Relaxed structures: amorphous Ga22Ge5Te73

A learned potential made each cell by melting and quenching, and DFT then relaxed it at 0 K.

A cell of the glass, with its volume free (Ga22Ge5Te73), relaxed in r2SCAN+rVV10:
100
Lattice="15.0438 0 0 0 15.0438 0 0 0 15.0438" pbc="T T T"
Te 12.555 8.918 0.01
Te 0.111 10.329 0.175
Te 6.085 7.277 0.261
Te 2.616 12.059 0.29
Te 13.897 0.24 0.375
Te 8.176 3.207 0.535
Ga 8.257 5.886 0.747
Te 14.988 3.603 0.884
Te 2.489 1.68 0.965
Te 0.913 6.239 1.039
Te 7.243 10.677 1.278
Ga 8.8 12.72 1.604
Te 4.981 0.365 1.671
Te 11.473 1.505 1.721
Te 11.504 12.297 1.656
Te 3.414 9.615 1.841
Te 4.197 4.399 2.135
Ga 6.188 2.69 2.258
Ga 11.704 5.559 2.58
Ge 0.744 9.297 2.691
Te 9.304 6.662 2.974
Ga 11.189 14.459 3.271
Te 13.204 7.476 3.441
Ga 14.626 3.07 3.503
Te 0.03 11.797 3.754
Te 0.206 0.496 3.862
Te 7.148 9.696 3.881
Te 8.606 14.118 3.91
Te 11.948 3.274 4.019
Ge 4.643 10.478 4.021
Te 5.215 6.271 4.051
Te 7.581 2.663 4.393
Te 4.316 13.009 4.404
Ga 7.589 5.235 4.518
Te 1.047 4.822 4.71
Te 11.172 10.865 4.797
Ga 2.084 12.021 5.362
Te 12.766 14.652 5.394
Te 2.932 9.482 5.825
Te 3.609 1.956 5.897
Ga 12.319 7.506 5.878
Ga 9.514 12.589 5.91
Ge 13.539 11.612 6.111
Ga 1.384 0.696 6.272
Te 9.913 8.489 6.251
Ge 14.712 4.419 6.803
Te 12.158 5.035 6.751
Te 7.24 11.571 6.84
Te 6.133 7.66 6.948
Te 9.731 1.884 7.015
Te 8.378 5.982 6.995
Te 14.331 8.845 7.049
Te 1.458 13.392 7.496
Te 3.803 6.149 7.62
Te 10.615 14.373 7.578
Te 14.407 1.923 7.667
Te 5.697 14.354 8.016
Ga 4.607 1.762 8.294
Te 3.148 10.535 8.639
Te 0.967 5.446 8.812
Te 11.761 11.707 8.853
Te 6.192 3.61 9.118
Ga 8.368 2.254 9.194
Ga 13.173 9.571 9.26
Te 7.362 10.713 9.421
Ga 0.8 2.937 9.662
Te 3.495 7.885 9.803
Te 14.272 14.322 9.758
Te 2.741 1.293 10.131
Ga 9.892 10.589 10.223
Te 11.274 8.143 10.465
Te 6.498 13.778 10.533
Te 9.988 3.686 10.774
Te 7.147 7.099 10.941
Te 8.655 0.402 11.019
Te 2.965 12.418 11.002
Te 12.671 5.257 11.063
Te 12.482 0.84 11.221
Te 14.668 10.115 11.504
Ge 0.376 12.727 11.582
Te 14.248 2.937 11.879
Ga 8.372 5.175 12.138
Te 14.87 6.714 12.052
Ga 12.177 9.658 12.554
Ga 5.88 8.326 12.846
Te 10.112 11.221 12.755
Te 2.965 4.841 12.896
Te 3.22 8.425 12.998
Te 6.368 10.913 12.974
Te 2.908 2.065 13.107
Ga 3.752 10.993 13.134
Te 6.629 3.439 13.278
Te 1.091 14.135 13.715
Te 9.952 6.523 13.882
Te 11.996 13.656 14.177
Te 5.902 14.594 14.23
Ga 13.963 6.788 14.489
Ga 4.889 5.046 14.612
Te 8.62 14.491 14.698
Te 12.058 4.856 14.987

A cell of the glass, with its volume free (Ga22Ge5Te73), relaxed in r2SCAN+rVV10:
100
Lattice="15.1357 0 0 0 15.1357 0 0 0 15.1357" pbc="T T T"
Te 6.346 4.027 0.161
Te 1.809 6.209 0.677
Te 5.69 8.196 0.784
Te 3.025 2.041 0.895
Ga 3.87 4.542 1.003
Te 13.31 7.412 1.032
Te 6.481 14.082 0.979
Ga 2.354 13.34 1.097
Ga 7.356 10.155 1.166
Te 10.476 2.128 1.286
Ga 15.104 4.303 1.315
Te 2.742 10.695 1.553
Te 9.622 13.454 1.607
Ge 11.484 11.431 1.805
Te 14.983 10.888 2.122
Te 9.695 9.387 2.211
Te 12.921 1.03 2.306
Te 5.841 11.846 2.494
Te 13.046 5.185 2.622
Ga 6.925 4.22 2.752
Te 1.279 2.772 3.018
Ga 14.4 8.475 3.153
Te 4.826 5.773 3.26
Te 5.963 1.858 3.53
Te 2.802 14.205 3.52
Ga 11.273 14.508 3.458
Te 9.125 5.145 3.751
Te 0.148 14.689 4.104
Te 1.486 7.56 4.174
Ga 14.664 12.172 4.507
Te 12.035 12.33 4.679
Te 7.848 7.355 4.817
Te 12.376 8.713 4.857
Te 9.532 0.702 4.961
Te 4.796 9.462 5.514
Te 14.994 3.658 5.618
Te 4.165 5.045 5.928
Te 8.883 11.398 5.929
Te 5.685 13.858 5.915
Te 5.303 2.341 6.134
Te 12.233 3.654 6.215
Ga 0.844 8.747 6.361
Ga 8.312 13.886 6.382
Ga 6.37 11.266 6.546
Ga 6.613 6.036 6.659
Te 0.605 11.283 6.674
Te 0.862 1.23 6.765
Te 13.725 7.256 6.761
Te 11.573 1.129 6.959
Te 7.794 3.758 7.422
Te 10.124 5.929 7.965
Ga 4.377 9.175 8.064
Te 9.27 8.513 8.541
Te 2.51 14.097 8.541
Te 2.045 7.999 8.631
Ge 5.225 13.877 8.645
Te 1.738 2.967 8.859
Te 8.425 14.667 8.914
Te 6.142 7.228 8.99
Te 13.021 8.678 9.07
Te 5.7 11.147 9.179
Te 10.897 13.479 9.212
Te 4.255 5.152 9.291
Ga 6.282 3.548 9.757
Te 13.987 5.564 9.879
Te 12.904 1.174 9.958
Ge 2.873 0.939 10.238
Ga 11.398 5.238 10.255
Ga 0.239 9.152 10.267
Te 10.53 2.732 10.487
Te 5.439 1.298 10.764
Te 14.794 3.066 10.943
Te 0.537 11.669 10.884
Ga 9.648 8.569 11.161
Te 7.987 4.744 11.341
Te 11.572 10.408 11.75
Ge 10.609 12.868 11.762
Te 2.73 4.237 12.33
Te 7.306 9.022 12.255
Te 1.525 0.159 12.389
Te 10.984 6.665 12.378
Te 8.117 12.721 12.392
Te 3.612 8.359 12.531
Te 14.778 7.936 12.553
Ga 9.267 3.072 12.927
Te 4.459 11.988 12.959
Ga 1.862 6.56 13.175
Te 12.127 14.305 13.299
Te 8.055 0.886 13.483
Te 0.099 10.906 13.555
Ga 1.549 2.409 13.821
Te 7.013 6.652 14.021
Ga 2.726 10.302 13.987
Ge 8.302 10.684 14.037
Te 14.223 2.978 14.358
Te 4.213 14.284 14.451
Te 10.761 9.78 14.568
Te 10.646 4.387 14.661
Ga 10.154 0.029 14.76
Te 0.157 13.747 14.947

A cell of the glass, with its volume free (Ga22Ge5Te73), relaxed in r2SCAN+rVV10:
100
Lattice="15.0152 0 0 0 15.0152 0 0 0 15.0152" pbc="T T T"
Ga 7.875 4.691 0.099
Te 7.894 0.427 0.245
Te 0.647 10.311 0.262
Ga 8.717 8.916 0.414
Te 8.232 11.505 0.376
Te 5.434 3.598 0.556
Ga 14.278 0.714 0.695
Te 3.821 7.576 0.656
Te 11.252 8.511 0.804
Ga 13.727 12.096 0.817
Ga 4.511 9.966 1.335
Te 14.553 8.01 1.5
Te 10.688 14.637 1.458
Te 12.185 1.994 1.745
Te 11.454 11.155 1.716
Ga 2.008 13.668 1.714
Te 9.518 4.579 2.141
Te 14.037 4.738 2.278
Ga 1.876 7.168 2.291
Te 2.531 11.188 2.632
Te 14.554 13.85 2.633
Te 1.745 4.585 2.748
Te 2.944 0.826 2.794
Te 6.606 14.842 2.752
Te 8.386 8.572 3.108
Te 5.428 5.299 3.255
Ge 7.916 5.961 3.603
Ga 9.059 14.422 3.56
Te 5.891 9.775 3.678
Te 14.541 10.363 4.469
Ga 4.755 7.492 4.555
Te 2.216 8.229 4.745
Te 9.149 12.099 4.687
Ga 13.751 4.681 4.885
Te 3.527 14.601 5.219
Te 6.482 1.694 5.348
Te 9.255 1.283 5.487
Te 14.484 2.178 5.603
Te 12.152 9.836 5.712
Te 11.455 5.34 5.918
Te 12.16 14.233 5.979
Te 3.143 4.031 6.237
Te 8.279 5.692 6.155
Te 0.167 6.533 6.199
Te 0.998 14.066 6.233
Te 0.958 11.381 6.626
Ga 9.694 13.794 6.6
Ga 12.681 7.514 6.816
Te 6.454 11.737 6.941
Te 5.847 7.008 6.954
Te 9.437 9.174 7.247
Ge 12.346 1.561 7.265
Ga 1.114 2.964 7.502
Ga 6.96 9.305 7.968
Te 6.669 2.504 8.275
Te 4.396 13.083 8.298
Ge 4.189 3.191 8.449
Te 3.269 9.199 8.714
Te 8.244 13.341 8.702
Te 2.513 1.24 8.985
Te 13.743 0.158 9.259
Te 14.712 4.343 9.318
Te 12.301 11.578 9.31
Te 0.549 8.382 9.427
Ga 10.763 9.367 9.442
Te 10.241 3.985 9.459
Te 12.484 7.383 9.502
Te 8.317 5.975 9.996
Te 3.845 5.294 10.079
Te 1.195 12.525 10.406
Te 9.192 0.597 10.547
Te 6.549 8.882 10.533
Ga 14.483 10.654 10.531
Ga 14.372 2.163 10.823
Ge 3.133 10.826 10.768
Te 5.097 12.527 10.885
Ga 11.713 0.096 10.988
Ga 1.618 4.414 11.233
Ge 6.651 3.532 11.308
Te 5.582 0.993 11.578
Te 9.093 9.651 11.55
Te 11.419 12.604 11.867
Ga 10.852 3.961 11.973
Te 1.687 1.798 12.071
Ga 0.916 8.033 12.124
Ga 9.295 7.046 12.219
Te 12.524 2.026 12.705
Te 3.161 9.222 12.781
Te 8.837 13.84 12.814
Te 4.748 4.677 12.879
Te 13.847 9.547 12.862
Te 11.542 6.162 13.11
Te 8.603 3.05 13.156
Te 0.694 5.718 13.233
Te 14.259 13.793 13.744
Te 7.312 7.129 14.065
Te 1.978 13.351 14.111
Te 5.146 0.823 14.252
Te 5.603 11.349 14.433
Te 1.145 2.35 14.908

A cell of the glass, with its volume free (Ga22Ge5Te73), relaxed in r2SCAN+rVV10:
100
Lattice="15.0853 0 0 0 15.0853 0 0 0 15.0853" pbc="T T T"
Te 11.578 6.823 0.167
Te 4.826 4.726 0.313
Te 9.86 2.645 0.432
Te 1.762 11.769 0.527
Ge 8.708 14.407 0.536
Te 11.485 10.817 0.75
Ga 12.604 14.462 0.968
Te 13.738 9.093 1.109
Te 8.256 11.782 1.158
Te 15.075 4.988 1.35
Te 1.933 7.102 1.39
Te 2.51 1.648 1.547
Te 4.608 9.051 1.551
Te 6.274 0.688 2.007
Te 13.333 1.76 1.965
Te 14.676 13.032 1.995
Te 7.206 5.445 2.193
Ga 0.413 0.411 2.575
Ga 5.924 7.488 3.187
Te 9.813 8.003 3.15
Te 11.306 14.483 3.24
Ge 10.908 10.386 3.251
Te 8.173 1.788 3.594
Te 4.511 12.832 3.602
Ga 3.812 10.299 3.673
Te 1.258 10.065 3.908
Te 9.424 12.449 3.931
Te 4.04 3.623 4.24
Ga 6.688 3.829 4.216
Te 11.016 4.355 4.436
Te 7.442 8.925 4.766
Te 13.875 7.555 4.881
Te 3.956 6.765 4.989
Ge 11.34 6.818 5.027
Te 12.869 10.282 5.012
Te 1.155 0.584 5.185
Te 0.049 4.564 5.163
Ge 12.944 2.939 5.733
Te 3.171 13.424 5.944
Te 4.79 9.38 5.969
Te 13.796 14.774 6.148
Te 7.577 5.321 6.267
Te 1.278 11.382 6.333
Te 6.443 0.232 6.527
Te 10.662 0.574 6.956
Te 3.873 3.117 7.002
Ga 5.074 5.545 7.098
Te 8.747 11.529 7.228
Ga 1.393 4.227 7.368
Te 10.598 7.375 7.435
Ga 11.962 9.595 7.492
Ga 8.581 14.207 7.534
Te 8.447 3.729 8.39
Te 12.801 3.633 8.518
Te 2.438 8.279 8.491
Ga 14.629 15.045 8.625
Te 7.302 7.902 8.691
Te 14.244 8.99 8.673
Te 11.18 11.748 8.695
Te 4.879 12.085 8.852
Ga 5.736 14.7 8.934
Te 1.429 13.358 9.045
Te 0.23 2.553 9.137
Ga 11.439 1.391 9.331
Te 1.464 5.875 9.404
Te 4.729 6.767 9.435
Ga 7.408 11.631 9.532
Ga 8.287 5.787 10.085
Te 4.299 1.347 10.206
Te 8.107 14.119 10.169
Te 13.829 11.152 10.399
Te 12.983 14.839 10.574
Te 10.525 6.803 10.971
Ga 2.839 14.427 11.028
Te 7.728 9.58 11.086
Te 9.684 2.244 11.194
Te 4.308 12.305 11.644
Te 6.504 4.831 11.739
Ga 10.972 4.476 11.886
Te 12.031 10.151 12.27
Te 14.934 7.13 12.6
Te 13.204 3.374 12.769
Te 3.963 8.28 12.755
Te 1.309 0.298 12.89
Te 0.768 11.396 13.091
Te 2.743 4.246 13.377
Ga 11.148 1.674 13.487
Ga 5.837 6.643 13.541
Ga 14.152 9.46 13.639
Te 6.904 14.292 13.578
Te 7.064 10.595 13.811
Te 11.273 14.159 13.843
Ga 2.163 6.815 13.858
Te 9.609 5.04 14.167
Ga 13.612 5.562 14.312
Ga 3.371 0.434 14.449
Te 5.896 1.896 14.412
Te 7.835 8.044 14.581
Ge 0.831 2.899 14.822
Te 4.474 13.131 14.759

A cell of the glass, with its volume free (Ga22Ge5Te73), relaxed in r2SCAN+rVV10:
100
Lattice="15.0194 0 0 0 15.0194 0 0 0 15.0194" pbc="T T T"
Te 5.494 9.099 0.003
Te 13.352 4.621 0.124
Te 0.331 0.424 0.326
Te 1.213 8.039 0.276
Ge 8.702 5.724 0.769
Te 3.059 10.239 0.825
Te 11.267 8.727 1.132
Ga 5.416 2.977 1.438
Ge 10.995 11.437 1.369
Te 8.378 11.6 1.488
Te 11.461 0.809 1.829
Te 1.135 3.868 1.761
Te 6.921 0.752 1.946
Ga 9.175 2.135 1.929
Te 6.397 5.332 1.921
Te 3.797 13.79 2.402
Ga 1.121 14.113 2.41
Te 0.013 7.04 2.546
Ge 8.701 8.9 2.45
Te 0.09 11.676 2.495
Te 10.531 5.946 2.681
Te 3.393 2.72 3.186
Ga 3.765 11.18 3.242
Te 13.033 8.905 3.389
Te 3.873 7.436 3.651
Te 11.465 12.051 3.913
Te 9.484 3.697 4.047
Ga 11.67 2.083 4.173
Te 6.148 10.872 4.261
Te 9.196 13.808 4.382
Te 14.013 3.022 4.736
Te 0.159 14.926 4.746
Te 6.603 0.87 4.81
Te 9.83 9.729 4.793
Te 1.677 11.272 4.763
Te 13.114 5.69 4.917
Ga 4.391 14.393 4.918
Ge 5.632 8.486 5.269
Te 4.754 3.934 5.643
Te 8.055 7.387 5.583
Ga 2.658 7.308 5.944
Te 10.824 0.34 5.957
Te 2.396 0.784 6.137
Te 0.285 8.483 6.127
Te 2.214 4.719 6.624
Te 4.537 12.429 6.65
Te 13.78 11.378 7.203
Ga 12.15 5.523 7.368
Te 4.412 8.387 7.532
Te 9.904 4.211 7.623
Ga 8.95 8.435 7.934
Te 6.113 5.001 8.093
Te 11.641 8.014 8.134
Te 8.714 10.998 8.088
Te 2.519 13.797 8.222
Te 7.522 0.462 8.37
Te 12.786 13.584 8.549
Te 13.379 2.004 8.596
Te 14.248 4.693 8.779
Te 0.177 7.787 8.841
Ga 3.586 4.819 8.943
Ga 6.325 2.634 9.241
Ga 14.854 10.39 9.383
Ga 11.007 2.883 9.503
Te 2.391 10.968 9.648
Te 3.742 2.369 10.015
Te 9.862 0.537 10.173
Te 8.386 7.445 10.363
Te 2.816 6.75 10.53
Ga 10.967 7.069 10.513
Te 5.632 9.946 10.497
Ga 8.17 10.242 10.511
Te 14.746 13.759 10.631
Te 6.162 14.008 10.858
Ga 13.943 1.277 11.151
Te 13.302 11.128 11.439
Te 11.363 4.596 11.545
Te 7.447 3.219 11.587
Ga 7.815 0.631 11.984
Te 0.674 2.896 12.08
Ga 4.89 3.562 12.125
Te 14.69 7.172 12.064
Te 4.85 6.153 12.34
Te 2.208 10.375 12.368
Te 9.61 11.172 12.425
Ga 13.863 4.68 12.544
Te 12.21 8.49 12.462
Te 11.908 0.809 12.72
Ga 4.855 10.451 12.843
Te 5.41 12.963 13.525
Te 1.155 13.314 13.688
Ga 7.941 12.393 13.956
Ge 14.461 11.215 14.082
Te 8.722 7.755 14.22
Te 3.88 2.488 14.322
Te 8.757 14.896 14.268
Te 9.25 3.405 14.657
Ga 11.861 2.532 14.798
Te 2.72 5.107 14.785
Te 12.405 12.859 14.801

A cell of the glass, with its volume free (Ga22Ge5Te73), relaxed in r2SCAN+rVV10:
100
Lattice="15.1122 0 0 0 15.1122 0 0 0 15.1122" pbc="T T T"
Te 6.35 12.945 0.044
Te 6.478 2.1 0.533
Te 0.69 8.725 0.63
Te 5.612 8.928 0.588
Te 3.676 3.66 0.742
Te 9.042 4.737 0.812
Te 9.029 11.822 0.937
Te 0.847 4.454 0.994
Ga 9.371 7.317 1.135
Te 11.883 10.348 1.509
Ga 5.488 15.006 1.526
Te 14.399 0.3 1.625
Te 3.333 11.549 1.617
Te 2.959 0.328 1.887
Te 10.039 0.537 1.863
Ga 0.931 6.743 2.242
Te 11.572 7.786 2.458
Te 12.377 3.835 2.617
Te 7.449 8.256 2.722
Ge 1.93 9.678 2.663
Ga 12.374 1.258 2.897
Ga 8.945 13.525 3.027
Te 14.836 12.939 3.245
Ga 2.344 13.337 3.308
Ga 14.879 3.953 3.43
Te 3.263 7.431 3.439
Te 4.816 3.466 4.034
Te 6.657 14.514 3.966
Te 5.723 11.644 4.18
Te 0.066 10.255 4.418
Te 14.584 6.392 4.505
Te 8.573 1.786 4.689
Te 0.853 2.18 4.961
Te 8.277 6.486 5.123
Te 9.9 12.545 5.275
Te 12.562 0.726 5.553
Ga 6.532 4.533 5.643
Ga 1.733 7.168 5.621
Te 3.353 12.798 5.67
Ge 3.015 3.217 5.906
Ga 10.04 0.007 6.032
Ga 7.402 11.915 6.185
Te 11.892 3.367 6.275
Te 11.934 8.918 6.419
Te 5.259 6.602 6.72
Te 1.501 9.407 6.889
Te 0.908 14.091 6.949
Te 13.831 12.38 7
Te 7.481 2.645 7.201
Te 2.734 5.44 7.446
Te 3.797 1.405 7.637
Te 7.602 9.717 7.816
Te 9.188 5.918 7.956
Ge 9.934 8.487 7.986
Te 6.467 13.384 8.238
Te 9.635 0.086 8.602
Ga 13.017 8.993 8.821
Te 4.557 11.189 8.791
Te 12.716 3.153 8.888
Ga 6.655 6.092 8.955
Te 10.692 12.664 9.024
Te 3.025 8.484 9.244
Te 14.297 6.671 9.297
Ga 8.296 11.825 9.395
Te 14.256 11.148 9.482
Te 1.977 1.952 9.646
Ga 0.924 14.657 9.572
Te 5.795 3.765 9.772
Te 10.832 8.936 10.36
Te 10.477 2.83 10.459
Te 13.566 14.887 10.526
Ga 1.132 7.713 10.829
Te 6.602 7.757 10.997
Te 2.051 12.751 11.017
Ga 5.507 10.294 11.079
Ga 13.058 5.897 11.533
Te 5.447 15.088 11.534
Te 14.565 3.731 11.82
Te 10.449 5.367 11.819
Te 7.773 11.368 11.913
Te 2.319 5.712 12.085
Te 15.009 9.559 12.211
Te 6.895 4.043 12.311
Ge 4.409 7.221 12.525
Te 11.749 11.633 12.587
Ga 7.294 13.873 12.814
Te 9.505 0.079 12.921
Ge 14.342 14.903 12.943
Te 3.865 9.751 13.076
Ga 5.504 1.944 13.186
Te 1.762 14.236 13.273
Te 13.467 7.647 13.54
Te 2.913 2.411 13.567
Te 9.237 8.342 13.887
Te 14.145 2.106 14.142
Ga 11.495 9.54 14.098
Te 11.261 4.367 14.411
Te 5.731 6.352 14.663
Te 12.997 13.139 14.651
Ga 10.463 13.938 14.939
